Relaxed structures from a DFT study of SiH2Cl2 adsorbed on hydroxylated β-Ga2O3(010), with 5.8 terminal OH and 5.8 bridging OH per nm²

They can include metastable forms and reference structures, such as a clean host or a free molecule. Learned potentials proposed many of the starting structures, and made any amorphous part.

A slab (Cl2Ga48H34O88Si), relaxed in r2SCAN+rVV10 with the first 64 atoms held:
173
Lattice="11.595 0 0 -2.9132 11.8541 0 0 0 33" pbc="T T F"
H 0.086 2.013 5
H 5.877 2.017 5.003
H 3.481 5.823 5.08
H 9.279 5.826 5.08
H 0.776 6.104 5.14
H 6.575 6.106 5.142
H 3.143 9.469 5.338
H 8.938 9.467 5.337
O 2.661 6.245 5.365
O 8.458 6.245 5.366
O -0.102 5.953 5.536
O 5.697 5.956 5.538
O 2.764 10.25 5.752
O 8.56 10.249 5.751
O -0.211 1.915 5.909
O 5.583 1.913 5.912
H -0.789 7.461 6.334
H 5.008 7.463 6.335
H 4.661 0.448 6.402
H 10.461 0.448 6.402
H -1.98 11.414 6.382
H 3.818 11.414 6.382
H 4.384 3.201 6.571
H 10.173 3.206 6.567
Ga 0.117 4.928 7.009
Ga 5.914 4.929 7.009
Ga 2.827 6.977 6.999
Ga 8.624 6.977 7
O 1.466 0.061 7.066
O 7.263 0.061 7.067
O -1.32 7.886 7.054
O 4.476 7.888 7.054
O 1.3 11.826 7.138
O 7.098 11.827 7.137
O 1.547 3.789 7.156
O 7.344 3.789 7.156
O 4.306 3.982 7.152
O 10.102 3.982 7.155
O 1.374 8.075 7.207
O 7.172 8.075 7.207
Ga 1.709 9.922 7.244
Ga 7.506 9.922 7.244
Ga 1.116 1.959 7.26
Ga 6.912 1.959 7.261
Ga 2.921 4.041 8.534
Ga 8.717 4.042 8.535
Ga 4.236 1.048 8.644
Ga 10.034 1.049 8.644
O 2.686 2.036 8.598
O 8.483 2.036 8.598
O 0.06 5.902 8.586
O 5.857 5.903 8.587
O 2.857 5.961 8.554
O 8.654 5.961 8.554
Ga -0.029 7.827 8.558
Ga 5.768 7.827 8.558
O 0.17 9.835 8.603
O 5.967 9.835 8.604
Ga -1.381 10.825 8.586
Ga 4.416 10.825 8.587
O 2.834 9.941 8.747
O 8.632 9.941 8.747
O 0.025 1.931 8.768
O 5.823 1.93 8.769
O -1.296 7.892 10.031
O 1.543 3.861 10.134
O 7.344 3.85 10.12
O 4.159 3.994 10.052
O 9.949 3.979 10.058
Ga -0.041 4.845 10.079
Ga 5.778 4.855 10.096
Ga 2.897 7.008 10.068
Ga 8.695 7.008 10.064
O 4.513 7.861 10.058
O 1.327 8.02 10.135
O 7.124 8.002 10.131
O 10.081 0.036 10.179
O 4.261 0.052 10.191
Ga 1.322 1.884 10.22
Ga 7.13 1.873 10.207
Ga 1.547 9.997 10.205
Ga 7.341 9.978 10.209
O -1.403 11.826 10.156
O 4.393 11.813 10.15
Ga -0.134 7.831 11.546
O 8.584 2.047 11.624
Ga 8.771 4.042 11.577
Ga 2.995 4.072 11.551
O 0.041 5.92 11.578
O 5.856 5.869 11.636
O 2.799 5.977 11.593
O 8.618 5.959 11.569
Ga 5.685 7.788 11.592
O 5.889 9.78 11.629
Ga 4.339 1.087 11.721
Ga 10.153 1.051 11.72
O 0.16 1.941 11.739
O 5.958 1.928 11.721
O 2.767 2.102 11.673
O 0.082 9.81 11.653
O 2.702 9.937 11.737
O 8.516 9.915 11.736
Ga -1.491 10.822 11.707
Ga 4.327 10.795 11.694
O -1.44 7.829 13.019
O 7.425 3.864 13.123
O 4.254 4.076 13.056
O 10.032 4.09 13.056
Ga 0.019 4.962 13.131
Ga 8.577 6.911 13.132
Ga 2.81 6.981 13.137
O 4.438 7.778 13.072
O 7.05 7.941 13.135
O 1.24 7.96 13.146
Ga 7.23 1.865 13.201
O 1.561 3.947 13.193
Ga 5.895 4.876 13.196
Ga 7.24 9.927 13.214
Ga 1.44 10.01 13.212
O 4.37 11.806 13.229
O 7.205 11.839 13.217
O 4.242 0.084 13.258
Ga 1.387 1.917 13.258
O -1.436 11.85 13.25
O 8.645 2.082 14.51
Ga 3.061 4.06 14.472
Ga -0.272 7.888 14.456
O 5.845 9.728 14.548
O 5.839 2.05 14.589
O 2.786 2.22 14.629
Ga 8.93 3.95 14.592
Ga 5.533 7.871 14.623
O 0.036 9.715 14.578
O 0.034 1.941 14.658
O 2.796 5.929 14.686
O 8.454 5.88 14.676
O 0.014 6.039 14.686
O 2.718 9.939 14.677
Ga 10.037 0.96 14.785
Ga 4.24 1.101 14.82
O 5.925 5.785 14.85
O 8.584 9.894 14.803
Ga 4.381 10.795 14.799
Ga -1.372 10.877 14.816
H -0.115 2.772 15.163
H 3.35 6.544 15.329
H 6.271 2.296 15.423
H -0.471 5.455 15.351
H 2.204 10.248 15.451
H 8.024 10.375 15.479
H 7.021 7.671 15.721
H 9.351 8.646 15.717
O 10.452 4.075 15.778
H 4.955 4.79 15.82
O 4.122 7.712 15.837
Si 7.267 6.136 15.958
O -1.542 8.001 16.004
O 4.271 4.105 16.079
O 7.343 11.777 16.25
O 4.48 0.099 16.298
H 9.551 7.213 16.321
O -1.181 11.652 16.419
O 4.543 11.666 16.361
Cl 7.479 3.891 16.551
H 6.592 0.003 16.75
H 0.913 0.215 16.711
H 10.178 3.998 16.698
H 4.478 7.47 16.708
H 6.473 11.63 16.66
H 0.699 11.818 16.718
H 3.986 4.363 16.965
H 8.367 6.406 16.96
Cl 5.871 6.253 17.769

A slab (Cl2Ga48H34O88Si), relaxed in r2SCAN+rVV10 with the first 64 atoms held:
173
Lattice="11.595 0 0 -2.9132 11.8541 0 0 0 33" pbc="T T F"
H 0.086 2.013 5
H 5.877 2.017 5.003
H 3.481 5.823 5.08
H 9.279 5.826 5.08
H 0.776 6.104 5.14
H 6.575 6.106 5.142
H 3.143 9.469 5.338
H 8.938 9.467 5.337
O 2.661 6.245 5.365
O 8.458 6.245 5.366
O -0.102 5.953 5.536
O 5.697 5.956 5.538
O 2.764 10.25 5.752
O 8.56 10.249 5.751
O -0.211 1.915 5.909
O 5.583 1.913 5.912
H -0.789 7.461 6.334
H 5.008 7.463 6.335
H 4.661 0.448 6.402
H 10.461 0.448 6.402
H -1.98 11.414 6.382
H 3.818 11.414 6.382
H 4.384 3.201 6.571
H 10.173 3.206 6.567
Ga 0.117 4.928 7.009
Ga 5.914 4.929 7.009
Ga 2.827 6.977 6.999
Ga 8.624 6.977 7
O 1.466 0.061 7.066
O 7.263 0.061 7.067
O -1.32 7.886 7.054
O 4.476 7.888 7.054
O 1.3 11.826 7.138
O 7.098 11.827 7.137
O 1.547 3.789 7.156
O 7.344 3.789 7.156
O 4.306 3.982 7.152
O 10.102 3.982 7.155
O 1.374 8.075 7.207
O 7.172 8.075 7.207
Ga 1.709 9.922 7.244
Ga 7.506 9.922 7.244
Ga 1.116 1.959 7.26
Ga 6.912 1.959 7.261
Ga 2.921 4.041 8.534
Ga 8.717 4.042 8.535
Ga 4.236 1.048 8.644
Ga 10.034 1.049 8.644
O 2.686 2.036 8.598
O 8.483 2.036 8.598
O 0.06 5.902 8.586
O 5.857 5.903 8.587
O 2.857 5.961 8.554
O 8.654 5.961 8.554
Ga -0.029 7.827 8.558
Ga 5.768 7.827 8.558
O 0.17 9.835 8.603
O 5.967 9.835 8.604
Ga -1.381 10.825 8.586
Ga 4.416 10.825 8.587
O 2.834 9.941 8.747
O 8.632 9.941 8.747
O 0.025 1.931 8.768
O 5.823 1.93 8.769
O 4.149 3.972 10.045
O 9.95 3.982 10.046
O 4.51 7.882 10.045
O 1.535 3.849 10.132
O 7.345 3.844 10.13
Ga -0.037 4.85 10.077
Ga 5.762 4.829 10.061
Ga 2.9 7.006 10.074
Ga 8.708 7.009 10.069
O -1.28 7.886 10.059
O 1.334 8.015 10.145
O 7.134 8.015 10.137
O -1.402 11.818 10.15
O 4.401 11.819 10.143
O 4.276 0.049 10.188
O 10.067 0.049 10.206
Ga 1.315 1.87 10.221
Ga 7.132 1.871 10.214
Ga 1.542 9.988 10.207
Ga 7.349 9.994 10.214
O 2.756 2.064 11.649
Ga 2.972 4.041 11.555
Ga 8.788 4.044 11.559
O 0.071 5.915 11.575
O 5.85 5.891 11.559
O 2.831 5.958 11.592
O 8.634 5.966 11.585
Ga -0.118 7.83 11.615
Ga 5.693 7.805 11.564
O 0.097 9.813 11.641
Ga 4.34 1.088 11.713
O 0.141 1.91 11.734
O 5.962 1.936 11.731
O 8.579 2.045 11.672
O 5.897 9.79 11.661
O 2.708 9.948 11.737
O 8.507 9.951 11.745
Ga -1.473 10.817 11.701
Ga 4.325 10.796 11.673
Ga 10.139 1.021 11.791
O 4.288 3.966 12.993
O 10.087 4.03 12.995
O 4.417 7.823 13.025
O 7.427 3.9 13.138
Ga 0.071 4.932 13.108
Ga 5.87 4.873 13.068
Ga 2.818 6.96 13.135
Ga 8.68 6.963 13.128
O -1.318 7.821 13.112
O 1.453 0.004 13.238
O 4.271 0.061 13.247
Ga 7.21 1.91 13.228
O 1.614 3.917 13.162
O 7.088 7.913 13.161
O 1.295 7.977 13.187
Ga 1.455 9.987 13.22
O 4.359 11.833 13.202
Ga 1.343 1.921 13.255
Ga 7.27 9.908 13.255
O 7.131 11.843 13.352
Ga 3.187 3.984 14.499
Ga 9.018 4.015 14.512
Ga 5.522 7.787 14.539
O 0.069 9.788 14.529
O -0.083 1.974 14.586
O 2.73 2.158 14.627
O 8.561 2.214 14.637
O 5.913 5.901 14.604
O 5.884 9.62 14.614
O 5.857 1.904 14.7
O 0.057 5.939 14.652
O 2.868 5.859 14.65
O 8.627 5.874 14.659
Ga -0.138 7.888 14.722
O 8.603 9.855 14.678
O 2.823 10.018 14.71
Ga -1.402 10.802 14.74
Ga 4.501 10.793 14.711
Ga 4.194 1.06 14.778
Ga 9.893 0.975 14.923
H -0.117 2.743 15.183
H 5.747 2.72 15.234
H 8.8 9.021 15.174
H 5.441 5.422 15.325
H 9.119 6.406 15.344
H -0.345 5.425 15.39
H 3.359 6.356 15.369
H 2.463 9.498 15.461
O 4.539 3.98 15.83
O -1.722 7.824 15.826
O 10.298 4.056 15.909
O 8.152 0.017 15.997
O 4.495 7.427 16.037
H 7.633 0.818 16.157
O 4.011 0.302 16.421
O -1.6 11.576 16.395
H 4.047 8.133 16.509
H 0.131 0.191 16.567
O 10.642 0.508 16.6
Cl 1.327 8.028 16.59
H 2.106 0.21 16.665
H -1.475 7.941 16.749
H 4.277 3.905 16.752
H 9.991 3.862 16.798
H 7.167 11.706 17.031
H 3.006 10.768 17.485
Si 2.003 11.83 17.706
Cl 6.043 1.658 18.209
H 1.141 11.541 18.868

A slab (Cl2Ga48H34O88Si), relaxed in r2SCAN+rVV10 with the first 64 atoms held:
173
Lattice="11.595 0 0 -2.9132 11.8541 0 0 0 33" pbc="T T F"
H 0.086 2.013 5
H 5.877 2.017 5.003
H 3.481 5.823 5.08
H 9.279 5.826 5.08
H 0.776 6.104 5.14
H 6.575 6.106 5.142
H 3.143 9.469 5.338
H 8.938 9.467 5.337
O 2.661 6.245 5.365
O 8.458 6.245 5.366
O -0.102 5.953 5.536
O 5.697 5.956 5.538
O 2.764 10.25 5.752
O 8.56 10.249 5.751
O -0.211 1.915 5.909
O 5.583 1.913 5.912
H -0.789 7.461 6.334
H 5.008 7.463 6.335
H 4.661 0.448 6.402
H 10.461 0.448 6.402
H -1.98 11.414 6.382
H 3.818 11.414 6.382
H 4.384 3.201 6.571
H 10.173 3.206 6.567
Ga 0.117 4.928 7.009
Ga 5.914 4.929 7.009
Ga 2.827 6.977 6.999
Ga 8.624 6.977 7
O 1.466 0.061 7.066
O 7.263 0.061 7.067
O -1.32 7.886 7.054
O 4.476 7.888 7.054
O 1.3 11.826 7.138
O 7.098 11.827 7.137
O 1.547 3.789 7.156
O 7.344 3.789 7.156
O 4.306 3.982 7.152
O 10.102 3.982 7.155
O 1.374 8.075 7.207
O 7.172 8.075 7.207
Ga 1.709 9.922 7.244
Ga 7.506 9.922 7.244
Ga 1.116 1.959 7.26
Ga 6.912 1.959 7.261
Ga 2.921 4.041 8.534
Ga 8.717 4.042 8.535
Ga 4.236 1.048 8.644
Ga 10.034 1.049 8.644
O 2.686 2.036 8.598
O 8.483 2.036 8.598
O 0.06 5.902 8.586
O 5.857 5.903 8.587
O 2.857 5.961 8.554
O 8.654 5.961 8.554
Ga -0.029 7.827 8.558
Ga 5.768 7.827 8.558
O 0.17 9.835 8.603
O 5.967 9.835 8.604
Ga -1.381 10.825 8.586
Ga 4.416 10.825 8.587
O 2.834 9.941 8.747
O 8.632 9.941 8.747
O 0.025 1.931 8.768
O 5.823 1.93 8.769
O 4.15 3.979 10.048
O 9.948 3.977 10.047
O -1.294 7.88 10.038
O 4.504 7.88 10.041
O 1.541 3.848 10.133
O 7.339 3.846 10.133
Ga -0.036 4.837 10.067
Ga 5.762 4.837 10.067
Ga 2.897 7.002 10.074
Ga 8.694 7.002 10.073
O 1.33 8.014 10.139
O 7.128 8.014 10.14
O 4.275 0.05 10.189
O 10.074 0.048 10.188
Ga 1.329 1.869 10.22
Ga 7.128 1.867 10.221
Ga 1.55 9.994 10.212
Ga 7.347 9.992 10.214
O -1.402 11.814 10.157
O 4.396 11.813 10.159
Ga 2.983 4.043 11.563
Ga 8.782 4.038 11.561
O 0.048 5.903 11.567
O 5.846 5.9 11.568
O 2.814 5.961 11.595
O 8.611 5.956 11.59
Ga -0.127 7.82 11.56
Ga 5.67 7.817 11.566
O 0.09 9.801 11.645
O 5.889 9.798 11.65
Ga 4.353 1.069 11.731
Ga 10.152 1.062 11.734
O 0.171 1.925 11.743
O 5.972 1.923 11.744
O 2.774 2.062 11.658
O 8.575 2.057 11.659
O 2.707 9.943 11.745
O 8.505 9.941 11.748
Ga -1.478 10.815 11.714
Ga 4.321 10.813 11.716
O 4.288 4.005 13.003
O 10.091 4.006 13
O -1.416 7.842 13.015
O 4.385 7.844 13.023
Ga 0.082 4.894 13.086
Ga 5.879 4.884 13.083
Ga 2.8 6.958 13.141
Ga 8.596 6.951 13.134
O 1.637 3.912 13.172
O 7.438 3.906 13.168
O 1.245 7.946 13.16
O 7.045 7.943 13.163
Ga 1.441 9.966 13.227
Ga 7.241 9.956 13.234
O 4.261 0.039 13.251
O 10.065 0.03 13.256
Ga 1.409 1.9 13.259
Ga 7.209 1.892 13.261
O -1.442 11.832 13.263
O 4.365 11.825 13.268
Ga 3.21 3.995 14.522
Ga 9.011 3.99 14.515
Ga 5.505 7.844 14.532
Ga -0.289 7.851 14.515
O 0.02 1.966 14.645
O 5.817 1.969 14.644
O 2.78 2.165 14.636
O 8.58 2.163 14.637
O 5.91 5.943 14.6
O 0.103 5.953 14.609
O 0.029 9.702 14.567
O 5.84 9.691 14.585
O 2.855 5.891 14.68
O 8.656 5.884 14.676
O 2.733 9.902 14.732
Ga 4.209 1.026 14.821
Ga 10.006 1.022 14.823
O 8.535 9.886 14.753
Ga -1.412 10.808 14.807
Ga 4.391 10.792 14.813
H -0.035 2.742 15.233
H 5.772 2.736 15.243
H -0.341 5.452 15.336
H 5.453 5.461 15.33
H 3.388 6.392 15.365
H 9.202 6.381 15.35
H 2.204 10.322 15.453
H 7.999 10.32 15.462
O 4.527 4.043 15.877
O 10.338 4.047 15.864
O -1.359 7.543 16.023
O 4.466 7.494 16.024
H 1.379 8.053 16.215
H -1.866 8.315 16.297
O 1.51 11.834 16.279
O 7.322 11.836 16.281
O 4.566 11.533 16.441
H 4.169 8.244 16.55
O -1.24 11.516 16.451
H 0.853 0.076 16.747
H 0.633 11.696 16.681
H 6.448 11.68 16.683
H 6.648 0.06 16.752
H 4.214 4.097 16.785
H 10.052 4.066 16.781
Si 1.095 7.934 17.657
Cl 0.998 5.938 18.104
H -0.083 8.647 18.157
Cl 2.728 8.762 18.588

A slab (Cl2Ga48H34O88Si), relaxed in r2SCAN+rVV10 with the first 64 atoms held:
173
Lattice="11.595 0 0 -2.9132 11.8541 0 0 0 33" pbc="T T F"
H 0.086 2.013 5
H 5.877 2.017 5.003
H 3.481 5.823 5.08
H 9.279 5.826 5.08
H 0.776 6.104 5.14
H 6.575 6.106 5.142
H 3.143 9.469 5.338
H 8.938 9.467 5.337
O 2.661 6.245 5.365
O 8.458 6.245 5.366
O -0.102 5.953 5.536
O 5.697 5.956 5.538
O 2.764 10.25 5.752
O 8.56 10.249 5.751
O -0.211 1.915 5.909
O 5.583 1.913 5.912
H -0.789 7.461 6.334
H 5.008 7.463 6.335
H 4.661 0.448 6.402
H 10.461 0.448 6.402
H -1.98 11.414 6.382
H 3.818 11.414 6.382
H 4.384 3.201 6.571
H 10.173 3.206 6.567
Ga 0.117 4.928 7.009
Ga 5.914 4.929 7.009
Ga 2.827 6.977 6.999
Ga 8.624 6.977 7
O 1.466 0.061 7.066
O 7.263 0.061 7.067
O -1.32 7.886 7.054
O 4.476 7.888 7.054
O 1.3 11.826 7.138
O 7.098 11.827 7.137
O 1.547 3.789 7.156
O 7.344 3.789 7.156
O 4.306 3.982 7.152
O 10.102 3.982 7.155
O 1.374 8.075 7.207
O 7.172 8.075 7.207
Ga 1.709 9.922 7.244
Ga 7.506 9.922 7.244
Ga 1.116 1.959 7.26
Ga 6.912 1.959 7.261
Ga 2.921 4.041 8.534
Ga 8.717 4.042 8.535
Ga 4.236 1.048 8.644
Ga 10.034 1.049 8.644
O 2.686 2.036 8.598
O 8.483 2.036 8.598
O 0.06 5.902 8.586
O 5.857 5.903 8.587
O 2.857 5.961 8.554
O 8.654 5.961 8.554
Ga -0.029 7.827 8.558
Ga 5.768 7.827 8.558
O 0.17 9.835 8.603
O 5.967 9.835 8.604
Ga -1.381 10.825 8.586
Ga 4.416 10.825 8.587
O 2.834 9.941 8.747
O 8.632 9.941 8.747
O 0.025 1.931 8.768
O 5.823 1.93 8.769
O 4.151 3.975 10.045
O 1.542 3.849 10.121
O 7.335 3.854 10.131
O 9.943 3.984 10.053
Ga -0.036 4.837 10.066
Ga 5.757 4.842 10.07
Ga 2.9 7.01 10.065
Ga 8.698 7.004 10.076
O -1.285 7.873 10.055
O 4.509 7.885 10.051
O 1.332 8.013 10.145
O 7.129 8.014 10.14
O 4.278 0.041 10.185
O 10.07 0.047 10.186
Ga 1.332 1.866 10.214
Ga 7.126 1.869 10.222
Ga 1.552 9.985 10.215
Ga 7.347 9.991 10.208
O -1.4 11.811 10.156
O 4.393 11.812 10.163
O 2.776 2.054 11.644
Ga 2.971 4.039 11.551
Ga 8.766 4.054 11.562
O 0.071 5.895 11.57
O 5.844 5.909 11.57
O 2.838 5.963 11.579
O 8.616 5.973 11.601
Ga -0.123 7.81 11.595
Ga 5.681 7.822 11.576
O 0.092 9.791 11.647
O 5.888 9.799 11.641
Ga 4.353 1.067 11.721
Ga 10.142 1.081 11.719
O 0.164 1.931 11.723
O 5.966 1.927 11.742
O 8.564 2.069 11.655
O 8.511 9.931 11.74
Ga -1.474 10.812 11.714
Ga 4.319 10.818 11.727
O 2.709 9.933 11.758
O 4.282 4.019 12.989
O 10.069 4.022 13.007
O 1.617 3.876 13.129
Ga 0.072 4.872 13.074
Ga 5.875 4.897 13.086
Ga 2.836 6.955 13.12
O -1.343 7.777 13.088
O 4.411 7.84 13.086
O 4.268 0.04 13.243
O 10.046 0.061 13.239
Ga 1.389 1.884 13.243
O 7.421 3.91 13.163
Ga 8.631 6.964 13.156
O 1.282 7.94 13.194
O 7.062 7.94 13.174
Ga 1.426 9.968 13.225
Ga 7.24 9.993 13.21
Ga 7.199 1.891 13.263
O -1.448 11.828 13.257
O 4.336 11.824 13.281
Ga 3.216 3.962 14.496
Ga 8.986 4.002 14.522
O 0.02 9.726 14.534
O 5.836 9.729 14.519
O -0.004 1.981 14.618
O 5.792 1.986 14.635
O 2.759 2.156 14.626
O 8.565 2.178 14.637
O 2.758 5.839 14.644
O 5.825 5.947 14.612
Ga -0.216 7.861 14.64
Ga 5.597 7.862 14.551
O 0.164 5.87 14.669
O 8.611 5.877 14.683
O 8.507 9.919 14.7
Ga 4.191 1.032 14.804
Ga 9.988 1.026 14.824
O 2.688 9.94 14.824
Ga -1.438 10.784 14.812
Ga 4.391 10.789 14.841
H 1.809 5.899 14.914
H -0.015 2.727 15.241
H 5.78 2.726 15.265
H -0.385 5.368 15.34
H 5.344 5.455 15.325
H 9.139 6.412 15.365
H 7.981 10.263 15.457
H 2.169 10.534 15.457
H 2.061 8.625 15.771
O 4.498 4.039 15.875
O 10.315 4.071 15.881
O -1.558 7.604 15.894
O 1.438 7.959 16.166
O 10.247 0.02 16.295
O 1.514 11.824 16.252
O -1.221 11.572 16.412
O 4.586 11.643 16.406
Cl 4.821 7.86 16.647
H 0.633 11.655 16.641
H 0.862 0.078 16.745
H 6.669 0.162 16.721
H 6.467 11.721 16.711
H 10.014 4.094 16.793
H 4.164 4.233 16.755
H -1.296 7.684 16.816
H 2.533 6.01 17.481
Si 1.866 7.314 17.627
H 2.562 8.292 18.469
Cl 0.089 6.859 18.587

A slab (Cl2Ga48H34O88Si), relaxed in r2SCAN+rVV10 with the first 64 atoms held:
173
Lattice="11.595 0 0 -2.9132 11.8541 0 0 0 33" pbc="T T F"
H 0.086 2.013 5
H 5.877 2.017 5.003
H 3.481 5.823 5.08
H 9.279 5.826 5.08
H 0.776 6.104 5.14
H 6.575 6.106 5.142
H 3.143 9.469 5.338
H 8.938 9.467 5.337
O 2.661 6.245 5.365
O 8.458 6.245 5.366
O -0.102 5.953 5.536
O 5.697 5.956 5.538
O 2.764 10.25 5.752
O 8.56 10.249 5.751
O -0.211 1.915 5.909
O 5.583 1.913 5.912
H -0.789 7.461 6.334
H 5.008 7.463 6.335
H 4.661 0.448 6.402
H 10.461 0.448 6.402
H -1.98 11.414 6.382
H 3.818 11.414 6.382
H 4.384 3.201 6.571
H 10.173 3.206 6.567
Ga 0.117 4.928 7.009
Ga 5.914 4.929 7.009
Ga 2.827 6.977 6.999
Ga 8.624 6.977 7
O 1.466 0.061 7.066
O 7.263 0.061 7.067
O -1.32 7.886 7.054
O 4.476 7.888 7.054
O 1.3 11.826 7.138
O 7.098 11.827 7.137
O 1.547 3.789 7.156
O 7.344 3.789 7.156
O 4.306 3.982 7.152
O 10.102 3.982 7.155
O 1.374 8.075 7.207
O 7.172 8.075 7.207
Ga 1.709 9.922 7.244
Ga 7.506 9.922 7.244
Ga 1.116 1.959 7.26
Ga 6.912 1.959 7.261
Ga 2.921 4.041 8.534
Ga 8.717 4.042 8.535
Ga 4.236 1.048 8.644
Ga 10.034 1.049 8.644
O 2.686 2.036 8.598
O 8.483 2.036 8.598
O 0.06 5.902 8.586
O 5.857 5.903 8.587
O 2.857 5.961 8.554
O 8.654 5.961 8.554
Ga -0.029 7.827 8.558
Ga 5.768 7.827 8.558
O 0.17 9.835 8.603
O 5.967 9.835 8.604
Ga -1.381 10.825 8.586
Ga 4.416 10.825 8.587
O 2.834 9.941 8.747
O 8.632 9.941 8.747
O 0.025 1.931 8.768
O 5.823 1.93 8.769
O -1.29 7.881 10.049
O 4.512 7.881 10.044
O 1.541 3.854 10.136
O 7.335 3.854 10.138
O 4.138 3.985 10.07
O 9.938 3.989 10.06
Ga -0.037 4.84 10.074
Ga 5.752 4.84 10.077
Ga 2.905 7.001 10.072
Ga 8.699 6.997 10.078
O 1.329 8.006 10.139
O 7.13 8.009 10.135
O -1.395 11.824 10.141
O 4.393 11.821 10.147
O 4.278 0.041 10.185
O 10.072 0.048 10.189
Ga 1.331 1.886 10.213
Ga 7.128 1.878 10.218
Ga 1.548 9.983 10.204
Ga 7.344 9.99 10.201
O 2.777 2.048 11.639
O 8.566 2.062 11.645
Ga 2.987 4.055 11.619
Ga 8.767 4.055 11.583
O 0.029 5.89 11.588
O 5.833 5.884 11.59
O 2.815 5.979 11.598
O 8.615 5.976 11.609
Ga -0.116 7.804 11.572
Ga 5.693 7.801 11.566
O 5.904 9.807 11.639
Ga 4.35 1.061 11.723
Ga 10.143 1.065 11.734
O 0.17 1.915 11.736
O 5.955 1.937 11.744
O 0.1 9.794 11.651
O 2.718 9.922 11.72
O 8.517 9.934 11.726
Ga -1.468 10.8 11.667
Ga 4.324 10.797 11.682
O 10.033 4.002 13.04
O 4.419 7.882 13.017
O 1.626 3.902 13.149
O 4.218 4.02 13.102
Ga 0.05 4.831 13.089
Ga 5.816 4.874 13.123
Ga 2.839 6.983 13.132
O -1.374 7.858 13.057
O 7.062 7.962 13.14
O 4.303 0.004 13.245
Ga 1.442 1.901 13.217
Ga 7.206 1.897 13.236
O 7.396 3.909 13.203
Ga 8.621 6.978 13.153
O 1.274 7.975 13.175
Ga 1.482 9.95 13.217
Ga 7.244 9.963 13.194
O -1.417 11.804 13.228
O 4.364 11.821 13.216
O 10.106 0.038 13.272
Ga -0.234 7.831 14.549
Ga 5.528 7.866 14.534
O 0.069 2.011 14.608
O 2.812 2.09 14.551
O 8.567 2.107 14.567
Ga 8.943 3.997 14.582
O 0.092 5.925 14.577
O 5.933 5.986 14.604
O 0.107 9.712 14.648
O 5.911 9.714 14.615
O 5.88 1.912 14.732
Ga 3.085 3.995 14.71
O 8.69 5.937 14.688
O 2.9 5.972 14.675
O 8.591 9.807 14.692
O 2.858 9.885 14.651
Ga -1.387 10.725 14.692
Ga 4.258 1.028 14.771
Ga 10.053 1.109 14.802
Ga 4.476 10.846 14.774
H 5.681 2.768 15.2
H 0.31 2.606 15.348
H 0.587 5.54 15.33
H 5.498 5.489 15.337
H 9.228 6.399 15.379
H 3.389 6.469 15.383
H 8.035 10.127 15.426
H 2.429 9.747 15.51
O 4.665 3.991 15.804
O -1.197 7.531 16.092
O 4.518 7.572 16.057
H 7.303 0.81 16.197
O 9.768 3.765 16.18
O 10.409 0.089 16.282
O 4.655 11.743 16.327
O 3.972 0.216 16.372
O -1.643 11.569 16.386
H 0.285 0.003 16.529
Cl 1.554 4.025 16.525
H 10.208 4.54 16.542
H 1.932 0.4 16.582
H -1.41 8.3 16.627
H 4.28 8.328 16.601
H 4.44 3.992 16.74
H 6.677 11.776 16.776
Cl 2.136 9.594 17.773
Si 1.609 11.617 17.809
H 5.705 0.509 18.274
H 0.502 11.675 18.787
